Relaxed structures from a DFT study of these cases:
- an O vacancy near the interface of amorphous HfO2 on amorphous InGa3Zn2O8
- an O vacancy with added F near the interface of amorphous HfO2 on amorphous InGa3Zn2O8

They can include metastable forms and reference structures, such as a clean host or a free molecule. Learned potentials proposed many of the starting structures, and made any amorphous part.

A periodic cell (FGa30Hf40In10O160Zn20, net moment 1 μB), relaxed in r2SCAN:
261
Lattice="11 0 0 0 11 0 0 0 25.96" pbc="T T T"
Ga 0.865 4.818 0.191
O 0.646 1.333 0.385
Ga 1.801 9.334 0.536
O 4.516 5.723 0.722
O 4.261 10.977 0.66
O 0.492 8.055 0.844
O 3.435 8.436 0.898
Zn 4.765 1.867 1.009
O 10.277 5.797 0.954
In 9.742 2.421 1.105
O 7.671 9.943 1.311
Zn 7.276 0.833 1.7
O 1.844 5.493 1.663
O 7.19 5.818 1.701
Zn 7.067 7.934 1.77
In 9.779 9.756 1.794
O 1.059 10.353 1.914
Ga 1.41 1.281 2.134
O 6.231 2.607 2.116
Zn 5.718 4.557 2.067
Ga 4.49 9.778 2.095
O 3.17 2.016 2.223
Ga 0.507 6.734 2.274
O 8.996 7.729 2.318
O 9.338 0.809 2.436
O 0.595 3.017 2.405
Ga 8.895 5.547 2.544
In 3.472 6.761 2.459
O 8.89 3.66 2.6
Zn 2.675 3.851 2.697
O 5.234 8.089 2.832
O 5.729 0.077 3.005
O 1.703 7.817 3.166
O 4.291 4.929 3.381
O 3.331 10.11 3.496
Zn 7.504 2.822 3.641
O 10.597 5.748 3.566
Ga 1.467 9.625 3.71
Zn 3.95 0.967 3.784
Ga 0.24 4.049 3.935
O 10.322 9.561 3.913
O 1.161 0.704 4.039
O 8.18 5.979 4.297
In 10.059 0.756 4.441
O 1.985 4.337 4.525
In 9.031 7.907 4.468
Ga 6.734 10.685 4.474
Ga 5.434 7.938 4.69
O 7.106 8.919 4.674
O 8 1.025 4.901
O 3.487 6.938 4.888
O 10.465 2.899 5.139
O 6.548 3.51 5.12
Ga 3.536 5.088 5.192
O 3.545 1.841 5.407
Ga 7.148 5.161 5.54
O 1.631 9.365 5.61
O 5.915 6.493 5.655
O 5.894 0.264 6.013
In 1.752 0.984 6.083
Ga 2.782 8.068 6.139
Zn 4.989 2.812 6.182
O 4.593 8.732 6.348
O 10.642 0.123 6.387
O 9.749 7.788 6.417
Zn 10.98 9.216 6.679
Ga 7.499 1.16 6.782
O 4.309 4.579 6.813
Ga 10.505 3.339 6.917
Ga 4.748 10.411 7.136
O 7.782 5.253 7.296
F 1.774 4.123 7.383
Zn 5.704 7.218 7.378
O 8.971 2.334 7.499
O 10.364 5.05 7.511
O 3.028 10.972 7.473
O 6.258 2.318 7.611
Ga 9.08 6.587 7.642
O 0.582 1.964 7.726
O 2.037 7.435 7.704
O 8.333 10.817 7.835
Zn 1.004 5.805 8.127
Ga 10.052 0.716 8.157
O 7.414 7.704 8.227
O 0.389 9.86 8.643
In 7.676 3.64 8.66
O 5.753 10.466 8.679
Ga 4.238 4.69 8.755
O 4.584 6.678 8.846
Zn 1.822 2.75 8.94
Ga 7.489 9.471 8.852
Ga 2.195 10.315 8.98
O 3.807 2.861 9.147
Zn 5.458 1.578 9.207
O 10.169 6.963 9.212
Ga 2.857 7.38 9.45
O 3.486 9.152 9.612
O 6.009 4.632 9.653
O 2.45 5.51 9.653
O 9.893 1.065 10.043
Ga 10.711 8.704 9.983
O 1.999 0.72 10.086
O 7.148 2.065 10.096
O 8.956 9.375 10.143
In 6.335 6.677 10.168
O 8.86 4.175 10.432
O 6.452 8.853 10.479
O 1.334 7.886 10.588
Ga 4.91 9.922 10.607
O 1.212 3.164 10.743
Ga 9.572 5.891 10.65
O 4.864 0.761 10.821
Ga 8.308 0.936 10.999
Zn 0.445 0.459 11.124
In 3.261 2.034 11.227
O 8.154 6.868 11.194
Ga 1.882 4.846 11.405
Zn 7.226 3.514 11.543
O 3.575 4.049 11.715
O 10.986 5.322 11.665
Ga 7.982 8.82 11.678
O 5.07 6.765 11.86
O 0.058 9.624 11.863
In 10.288 3.155 11.973
O 7.691 10.693 12.211
O 4.613 9.514 12.39
O 8.338 2.123 12.483
Ga 4.76 5.121 12.512
Ga 1.121 8.075 12.476
O 10.991 1.323 12.82
O 2.105 6.355 12.809
O 2.859 0.981 12.979
O 6.267 4.198 12.976
Zn 5.702 8.114 13.169
O 1.301 3.745 13.33
O 10.585 7.421 13.393
O 7.599 8.26 13.373
Zn 10.367 10.436 13.465
Zn 3.45 10.245 13.644
O 9.717 4.195 13.791
Hf 0.247 5.531 13.852
O 2.127 8.66 14.019
Hf 7.408 0.826 14.074
Hf 1.561 1.971 14.105
O 4.303 5.288 14.36
Zn 8.945 7.484 14.545
O 5.726 2.051 14.678
Hf 3.169 6.951 14.692
O 8.911 10.689 14.726
O 4.911 7.996 14.928
Hf 5.725 4.041 15.031
O 0.519 10.793 15.049
O 8.469 2.149 15.324
O 6.117 10.638 15.262
O 1.652 5.702 15.351
O 3.035 2.484 15.503
O 3.299 10.599 15.546
O 7.316 5.083 15.584
O 10.062 5.968 15.595
O 0.413 2.182 15.773
Hf 9.12 4.107 15.786
Hf 9.933 0.856 16.104
Hf 4.597 1.024 16.098
O 7.946 7.915 16.141
Hf 1.561 9.479 16.16
Hf 6.156 8.883 16.424
O 2.703 7.7 16.584
O 10.986 8.12 16.695
O 5.399 3.93 17.012
O 10.945 4.13 17.035
Hf 0.673 6.215 17.072
Hf 1.823 2.998 17.157
O 5.463 7.18 17.509
O 10.111 10.391 17.498
O 5.931 1.2 17.606
O 8.427 4.273 17.7
Hf 9.127 8.504 17.739
Hf 6.839 5.629 17.791
O 9.504 1.835 17.88
O 3.483 1.878 17.892
O 4.939 9.696 17.944
O 7.484 9.709 17.896
O 2.127 10.112 17.899
O 2.172 4.839 18.003
Hf 3.676 8.075 18.43
O 1.028 1.795 18.572
O 8.224 6.852 18.665
Hf 5.27 2.841 18.795
Hf 10.041 3.65 18.885
O 10.737 5.767 18.893
O 1.644 7.514 18.972
Hf 6.394 10.935 19.221
Hf 10.057 0.423 19.254
Hf 2.659 0.508 19.324
O 6.05 4.776 19.399
O 10.127 8.438 19.539
O 3.83 6.459 19.669
O 6.908 2.091 19.787
Hf 1.769 5.624 19.916
O 4.617 0.927 19.99
O 3.236 9.416 20.091
O 8.351 10.802 20.122
O 8.833 4.525 20.244
O 0.758 10.79 20.183
O 0.71 3.907 20.316
O 4.176 3.434 20.423
Hf 9.453 6.495 20.436
O 9.832 2.091 20.46
Hf 0.96 8.771 20.51
O 6.129 9.738 20.931
O 2.349 1.609 21.135
Hf 4.736 5.312 21.169
Hf 7.623 3.233 21.283
O 0.401 6.785 21.258
O 8.043 7.673 21.306
Hf 0.54 2.294 21.527
O 2.651 5.578 21.737
Hf 8.094 9.615 21.806
Hf 4.357 9.032 21.861
O 10.262 9.453 21.931
Hf 4.204 2 21.994
O 6.636 4.883 21.962
O 5.287 7.167 22.009
O 2.271 8.424 22.149
O 6.224 2.122 22.495
O 9.134 5.699 22.459
O 4.214 10.95 22.514
O 8.701 2.793 22.939
O 4.239 3.959 22.893
Hf 7.23 6.656 22.935
O 0.468 3.47 23.124
Hf 1.621 6.743 23.073
O 0.41 0.922 23.223
O 7.189 8.686 23.48
O 8.659 10.742 23.488
Hf 10.655 10.132 23.739
Hf 9.643 4.368 23.872
O 3.159 1.7 24.01
O 0.318 8.181 23.971
O 4.268 8.909 24.009
Hf 7.096 2.182 24.404
O 5.786 5.941 24.45
O 3.094 6.34 24.396
O 0.307 5.769 24.514
Hf 3.913 10.848 24.55
O 6.058 0.288 24.686
Hf 1.261 2.16 24.657
O 8.473 6.556 24.724
Hf 4.138 4.458 24.781
O 1.905 10.275 24.934
O 8.009 3.919 25.045
Hf 7.482 9.932 25.142
Hf 4.622 7.436 25.348
O 5.409 2.975 25.399
Hf 10.184 7.326 25.399
O 10.659 3.474 25.523
O 2.325 3.8 25.469
O 9.586 9.389 25.501
Zn 7.189 5.474 25.8
O 8.206 1.271 25.88
O 6.286 8.352 25.95

A periodic cell (FGa30Hf40In10O160Zn20, net moment 1 μB), relaxed in r2SCAN:
261
Lattice="11 0 0 0 11 0 0 0 25.96" pbc="T T T"
Ga 0.86 4.827 0.172
O 0.628 1.324 0.378
Ga 1.803 9.33 0.533
O 4.511 5.722 0.71
O 4.279 10.981 0.655
O 0.528 8.024 0.788
O 10.263 5.809 0.936
O 3.457 8.453 0.873
Zn 4.757 1.882 0.971
In 9.722 2.441 1.091
O 7.659 9.959 1.311
Zn 7.269 0.852 1.717
O 1.828 5.464 1.659
O 7.16 5.842 1.698
Zn 7.056 7.951 1.778
In 9.746 9.806 1.81
O 1.022 10.339 1.917
Ga 1.391 1.278 2.127
O 6.202 2.608 2.131
Zn 5.704 4.559 2.085
Ga 4.501 9.759 2.083
O 3.145 2.022 2.162
Ga 0.51 6.739 2.241
O 9.003 7.756 2.301
O 9.321 0.862 2.447
O 0.575 3.015 2.395
In 3.475 6.748 2.415
Ga 8.878 5.605 2.523
O 8.874 3.717 2.554
Zn 2.632 3.829 2.714
O 5.224 8.065 2.841
O 5.757 0.051 2.993
O 1.745 7.82 3.069
O 4.237 4.924 3.376
O 10.579 5.796 3.547
O 3.335 10.139 3.469
Zn 7.522 2.88 3.631
Zn 4.043 0.997 3.675
Ga 1.504 9.614 3.675
Ga 0.17 4.076 3.885
O 10.216 9.645 3.939
O 1.168 0.719 4.05
O 8.148 6.04 4.28
In 10.086 0.791 4.474
In 9.019 7.949 4.472
Ga 6.724 10.656 4.492
O 1.905 4.304 4.563
Ga 5.402 7.88 4.71
O 7.071 8.888 4.686
O 8.029 0.984 4.918
O 3.487 6.946 4.921
O 10.259 2.967 5.035
O 6.536 3.574 5.08
O 3.656 1.941 5.235
Ga 3.473 5.093 5.164
O 1.442 9.107 5.456
Ga 7.178 5.191 5.554
O 5.897 6.468 5.765
O 5.888 0.303 5.998
In 1.906 1.186 6.016
Zn 5.046 2.804 6.225
Ga 2.782 8.14 6.159
O 4.605 8.785 6.313
O 9.69 7.908 6.446
O 10.813 0.319 6.535
Ga 7.521 1.145 6.745
Zn 10.976 9.319 6.663
Ga 10.495 3.404 6.797
O 4.066 4.501 6.838
Ga 4.659 10.539 7.121
O 7.98 5.189 7.246
O 2.779 10.545 7.162
O 1.111 2.643 7.297
O 10.579 5.147 7.322
Zn 5.686 7.42 7.396
O 9.176 2.32 7.599
O 6.455 2.391 7.57
Ga 9.134 6.612 7.606
O 2.049 7.518 7.746
O 8.323 10.782 7.808
F 4.115 1.423 7.897
Ga 9.966 0.611 8.224
Zn 0.951 5.963 8.268
O 7.423 7.655 8.27
O 5.767 10.341 8.599
In 7.754 3.635 8.676
Ga 4.277 4.858 8.679
O 0.32 9.865 8.676
O 4.561 6.775 8.858
Ga 7.456 9.436 8.864
Ga 2.151 10.329 8.87
Zn 1.647 2.705 9.048
Zn 5.704 1.358 9.157
O 10.196 6.931 9.208
O 3.623 3.173 9.343
O 6.022 4.684 9.512
Ga 2.851 7.459 9.482
O 2.382 5.556 9.623
O 3.418 9.245 9.668
O 1.975 0.819 9.913
Ga 10.69 8.718 10.03
O 9.963 1.024 10.063
O 7.263 2.052 10.103
In 6.362 6.679 10.164
O 8.932 9.374 10.162
O 8.87 4.192 10.459
O 6.431 8.858 10.513
O 1.306 7.871 10.613
Ga 9.569 5.902 10.683
Ga 4.871 9.907 10.705
O 4.903 0.742 10.797
O 1.108 3.174 10.785
Ga 8.375 0.918 11.043
Zn 0.541 0.457 11.154
In 3.332 1.943 11.238
O 8.165 6.886 11.206
Ga 1.843 4.851 11.396
Zn 7.253 3.457 11.562
O 3.533 4.003 11.657
O 10.983 5.354 11.694
Ga 7.948 8.82 11.718
O 5.08 6.692 11.829
O 0.087 9.64 11.874
In 10.275 3.159 12.027
O 7.708 10.692 12.24
O 4.547 9.395 12.422
O 8.372 2.105 12.524
Ga 4.739 5.07 12.486
Ga 1.129 8.068 12.501
O 10.987 1.304 12.82
O 2.119 6.338 12.809
O 2.783 0.905 12.927
O 6.225 4.119 12.946
Zn 5.691 8.041 13.193
O 1.295 3.733 13.341
O 10.591 7.427 13.412
O 7.589 8.247 13.407
Zn 10.367 10.433 13.48
Zn 3.468 10.207 13.671
O 9.709 4.214 13.803
Hf 0.25 5.536 13.871
Hf 7.412 0.806 14.1
Hf 1.554 1.948 14.11
O 2.108 8.626 14.062
O 4.291 5.245 14.329
Zn 8.921 7.455 14.551
O 5.723 2.03 14.691
Hf 3.177 6.929 14.707
O 8.923 10.678 14.754
Hf 5.728 4.023 15.028
O 4.915 7.941 14.969
O 0.539 10.814 15.059
O 8.464 2.142 15.342
O 6.119 10.62 15.274
O 1.659 5.679 15.364
O 3.029 2.449 15.49
O 7.321 5.065 15.566
O 10.067 5.964 15.61
O 3.301 10.581 15.551
O 0.387 2.214 15.753
Hf 9.129 4.095 15.802
Hf 9.939 0.858 16.118
Hf 4.6 1.001 16.113
O 7.937 7.876 16.17
Hf 1.555 9.467 16.164
Hf 6.159 8.867 16.432
O 2.693 7.681 16.599
O 10.984 8.119 16.7
O 5.391 3.937 17.004
O 10.951 4.131 17.052
Hf 0.681 6.218 17.083
Hf 1.823 3.003 17.15
O 5.462 7.186 17.543
O 10.122 10.39 17.505
O 5.943 1.208 17.608
O 8.428 4.279 17.703
Hf 9.128 8.501 17.745
Hf 6.843 5.64 17.789
O 9.504 1.837 17.889
O 3.489 1.881 17.885
O 4.939 9.71 17.935
O 7.489 9.71 17.896
O 2.139 10.102 17.899
O 2.179 4.835 18.01
Hf 3.673 8.083 18.435
O 1.035 1.792 18.55
O 8.226 6.852 18.679
Hf 5.271 2.849 18.792
Hf 10.044 3.651 18.895
O 10.739 5.772 18.898
O 1.641 7.517 18.977
Hf 6.395 10.941 19.22
Hf 10.055 0.419 19.263
Hf 2.661 0.51 19.319
O 6.051 4.783 19.392
O 10.125 8.444 19.542
O 3.823 6.465 19.677
O 6.909 2.099 19.786
Hf 1.769 5.627 19.921
O 4.618 0.932 19.985
O 3.238 9.422 20.091
O 8.346 10.809 20.124
O 8.833 4.526 20.245
O 0.763 10.795 20.177
O 0.712 3.906 20.313
O 4.178 3.44 20.419
Hf 9.452 6.498 20.44
O 9.839 2.089 20.465
Hf 0.959 8.776 20.513
O 6.128 9.743 20.931
O 2.349 1.616 21.126
Hf 4.734 5.319 21.169
Hf 7.618 3.24 21.283
O 0.4 6.791 21.26
O 8.044 7.683 21.307
Hf 0.543 2.299 21.532
O 2.647 5.581 21.742
Hf 8.091 9.623 21.809
Hf 4.356 9.039 21.858
O 10.257 9.475 21.924
Hf 4.202 2.005 21.991
O 6.634 4.889 21.959
O 5.287 7.173 22.009
O 2.269 8.432 22.148
O 6.221 2.126 22.488
O 9.133 5.703 22.45
O 4.207 10.957 22.509
O 8.694 2.804 22.942
O 4.238 3.964 22.887
Hf 7.232 6.662 22.933
O 0.461 3.475 23.124
Hf 1.616 6.752 23.073
O 0.415 0.925 23.22
O 7.2 8.69 23.487
O 8.657 10.755 23.489
Hf 10.649 10.143 23.739
Hf 9.635 4.382 23.878
O 0.296 8.188 23.95
O 3.158 1.704 24.009
O 4.272 8.916 23.999
Hf 7.096 2.183 24.397
O 5.788 5.943 24.444
O 3.093 6.35 24.392
O 0.3 5.778 24.504
Hf 3.91 10.853 24.549
O 6.052 0.296 24.668
Hf 1.257 2.163 24.659
O 8.47 6.529 24.713
Hf 4.132 4.467 24.774
O 1.905 10.28 24.938
O 8.015 3.909 25.064
Hf 7.479 9.951 25.147
Hf 4.632 7.445 25.331
O 5.411 2.987 25.386
O 2.32 3.808 25.448
Hf 10.17 7.342 25.39
O 10.66 3.477 25.517
O 9.584 9.401 25.508
Zn 7.18 5.465 25.803
O 8.191 1.262 25.874
O 6.288 8.364 25.947

A periodic cell (FGa30Hf40In10O160Zn20, charge +1), relaxed in r2SCAN:
261
Lattice="11 0 0 0 11 0 0 0 25.96" pbc="T T T"
O 6.26 8.408 0.013
Ga 0.877 4.836 0.17
O 0.641 1.318 0.365
Ga 1.82 9.355 0.534
O 4.529 5.728 0.726
O 4.291 10.971 0.654
O 10.297 5.833 0.936
O 0.476 8.112 0.86
O 3.444 8.436 0.901
Zn 4.802 1.867 0.962
In 9.768 2.415 1.068
O 7.729 9.943 1.305
Zn 7.314 0.83 1.692
O 1.844 5.507 1.657
O 7.193 5.838 1.692
Zn 7.094 7.952 1.754
In 9.82 9.777 1.796
O 1.092 10.37 1.936
Zn 5.723 4.548 2.027
Ga 1.436 1.281 2.103
O 3.188 2.013 2.15
O 6.254 2.602 2.123
Ga 4.521 9.744 2.067
Ga 0.531 6.772 2.259
O 9.024 7.751 2.332
O 9.375 0.835 2.445
O 0.632 3.026 2.357
In 3.492 6.742 2.442
O 8.964 3.727 2.528
Ga 8.913 5.618 2.506
Zn 2.635 3.825 2.659
O 5.251 8.049 2.846
O 5.798 0.033 2.954
O 1.749 7.833 3.156
O 4.259 4.862 3.342
O 3.388 10.126 3.483
Zn 7.606 2.881 3.567
O 10.613 5.802 3.557
Zn 4.073 0.98 3.655
Ga 1.541 9.646 3.711
Ga 0.171 4.059 3.847
O 10.345 9.604 3.962
O 1.21 0.746 4.051
O 8.189 6.026 4.283
Ga 6.78 10.637 4.434
In 10.124 0.764 4.463
In 9.088 7.921 4.48
O 1.906 4.228 4.565
Ga 5.5 7.865 4.686
O 7.134 8.876 4.691
O 8.073 0.926 4.917
O 3.488 6.836 4.89
O 10.259 2.938 4.99
O 6.707 3.511 5.089
Ga 3.502 4.98 5.11
O 3.712 1.947 5.218
Ga 7.224 5.174 5.547
O 1.64 9.308 5.581
O 5.929 6.447 5.73
O 5.901 0.26 5.937
In 1.929 1.255 5.985
Zn 5.183 2.757 6.066
Ga 2.788 8.019 6.075
O 4.59 8.695 6.304
O 10.836 0.31 6.529
O 9.763 7.869 6.46
Zn 0.018 9.319 6.643
Ga 7.538 1.091 6.733
O 4.253 4.419 6.713
Ga 10.449 3.365 6.752
Ga 4.756 10.393 7.048
O 1.059 2.626 7.302
O 10.461 5.1 7.293
O 7.899 5.192 7.29
O 3.06 0.039 7.368
Zn 5.639 7.279 7.406
O 9.119 2.276 7.548
O 6.369 2.27 7.571
Ga 9.066 6.626 7.635
O 2.07 7.48 7.706
O 8.348 10.728 7.782
Zn 0.89 6.024 7.962
Ga 9.976 0.581 8.206
O 7.385 7.644 8.238
Ga 4.372 4.677 8.55
O 5.796 10.364 8.557
In 7.737 3.574 8.656
O 0.398 9.863 8.661
O 2.446 4.746 8.812
O 4.492 6.655 8.873
Ga 7.46 9.414 8.855
Ga 2.206 10.412 8.874
F 3.975 2.736 9.031
Zn 1.502 2.805 9.072
Zn 5.67 1.329 9.157
O 10.195 6.933 9.195
O 6.008 4.608 9.493
Ga 2.837 7.482 9.465
O 3.459 9.242 9.572
O 1.951 0.871 9.93
O 2.052 5.708 9.869
O 9.954 1.007 10.035
Ga 10.714 8.723 10.019
O 7.245 2.014 10.09
O 8.937 9.351 10.142
In 6.314 6.632 10.17
O 8.853 4.167 10.43
O 6.41 8.836 10.48
O 1.345 7.934 10.635
Ga 9.569 5.878 10.657
Ga 4.854 9.873 10.721
O 4.835 0.704 10.751
O 1.107 3.141 10.853
Ga 8.37 0.891 11.033
Zn 0.525 0.472 11.165
In 3.304 1.96 11.221
O 8.14 6.858 11.151
Zn 7.224 3.43 11.544
O 3.558 4.014 11.537
Ga 1.8 4.75 11.648
Ga 7.938 8.791 11.695
O 10.905 5.319 11.767
O 5.056 6.672 11.831
O 0.067 9.648 11.876
In 10.214 3.161 12.068
O 7.692 10.666 12.222
O 4.504 9.36 12.418
O 8.347 2.086 12.51
Ga 4.72 5.04 12.481
Ga 1.112 8.078 12.525
O 10.967 1.318 12.829
O 2.781 0.917 12.927
O 6.219 4.109 12.935
O 2.076 6.336 12.855
Zn 5.671 8.017 13.199
O 1.322 3.761 13.361
O 10.568 7.447 13.444
O 7.57 8.211 13.377
Zn 10.356 10.431 13.485
Zn 3.454 10.209 13.677
O 9.71 4.178 13.868
Hf 0.192 5.56 13.933
Hf 7.394 0.792 14.107
Hf 1.542 1.936 14.124
O 2.099 8.623 14.076
O 4.271 5.227 14.319
Zn 8.887 7.464 14.565
O 5.708 2.029 14.696
Hf 3.161 6.918 14.727
O 8.914 10.667 14.75
Hf 5.729 4.022 15.034
O 4.905 7.926 14.973
O 0.55 10.841 15.051
O 8.435 2.124 15.348
O 6.106 10.613 15.262
O 1.637 5.676 15.394
O 3.005 2.434 15.5
O 7.325 5.049 15.586
O 3.294 10.577 15.554
O 0.355 2.245 15.746
O 10.037 5.96 15.653
Hf 9.128 4.062 15.855
Hf 9.931 0.859 16.112
Hf 4.589 0.999 16.123
O 7.919 7.87 16.18
Hf 1.542 9.472 16.173
Hf 6.144 8.87 16.439
O 2.684 7.685 16.609
O 10.977 8.12 16.704
O 5.374 3.947 17.003
O 10.952 4.138 17.087
Hf 0.681 6.228 17.119
Hf 1.814 3.007 17.163
O 10.128 10.391 17.493
O 5.947 1.219 17.602
O 5.455 7.197 17.556
O 8.418 4.279 17.746
Hf 6.846 5.652 17.795
Hf 9.121 8.502 17.751
O 9.51 1.849 17.877
O 3.488 1.883 17.89
O 4.928 9.728 17.924
O 7.486 9.717 17.888
O 2.13 10.095 17.909
O 2.185 4.835 18.026
Hf 3.67 8.091 18.443
O 1.034 1.781 18.553
O 8.229 6.857 18.692
Hf 5.273 2.856 18.79
Hf 10.049 3.659 18.924
O 10.741 5.772 18.927
O 1.64 7.513 18.984
Hf 10.069 0.427 19.247
Hf 6.407 10.954 19.215
Hf 2.678 0.504 19.321
O 6.059 4.788 19.399
O 10.129 8.449 19.544
O 3.827 6.475 19.687
O 6.916 2.108 19.782
Hf 1.779 5.625 19.939
O 4.633 0.939 19.983
O 3.248 9.432 20.092
O 8.361 10.814 20.114
O 0.766 10.806 20.193
O 0.731 3.896 20.323
O 8.856 4.54 20.292
O 4.189 3.446 20.426
O 9.852 2.088 20.454
Hf 9.459 6.513 20.463
Hf 0.96 8.782 20.519
O 6.136 9.746 20.913
O 2.374 1.604 21.125
Hf 4.748 5.327 21.172
Hf 7.611 3.249 21.282
O 0.409 6.794 21.277
O 8.046 7.691 21.32
Hf 0.563 2.269 21.518
O 2.663 5.584 21.754
Hf 8.093 9.635 21.801
Hf 4.373 9.044 21.859
O 10.268 9.454 21.931
Hf 4.221 2.01 21.992
O 6.646 4.904 21.97
O 5.292 7.179 22.017
O 2.284 8.439 22.142
O 6.236 2.134 22.499
O 9.14 5.739 22.508
O 4.244 10.962 22.513
O 8.72 2.788 22.917
O 4.256 3.969 22.893
Hf 7.232 6.684 22.953
O 0.502 3.459 23.11
Hf 1.639 6.764 23.077
O 0.436 0.924 23.218
O 7.155 8.727 23.469
O 8.668 10.759 23.479
Hf 10.665 10.145 23.734
Hf 9.69 4.344 23.833
O 3.189 1.714 24.011
O 0.353 8.206 23.981
O 4.266 8.916 24.006
Hf 7.121 2.201 24.395
O 3.1 6.345 24.411
O 0.31 5.782 24.498
O 5.795 5.958 24.459
Hf 3.94 10.857 24.547
O 6.084 0.316 24.695
Hf 1.289 2.16 24.652
Hf 4.149 4.47 24.776
O 8.435 6.687 24.763
O 1.933 10.303 24.943
O 8.045 3.955 25.009
Hf 7.502 9.943 25.133
Hf 4.631 7.449 25.342
O 5.445 3.005 25.399
Hf 10.194 7.349 25.386
O 10.688 3.484 25.505
O 2.34 3.808 25.468
O 9.608 9.421 25.485
Zn 7.223 5.492 25.788
O 8.229 1.297 25.878
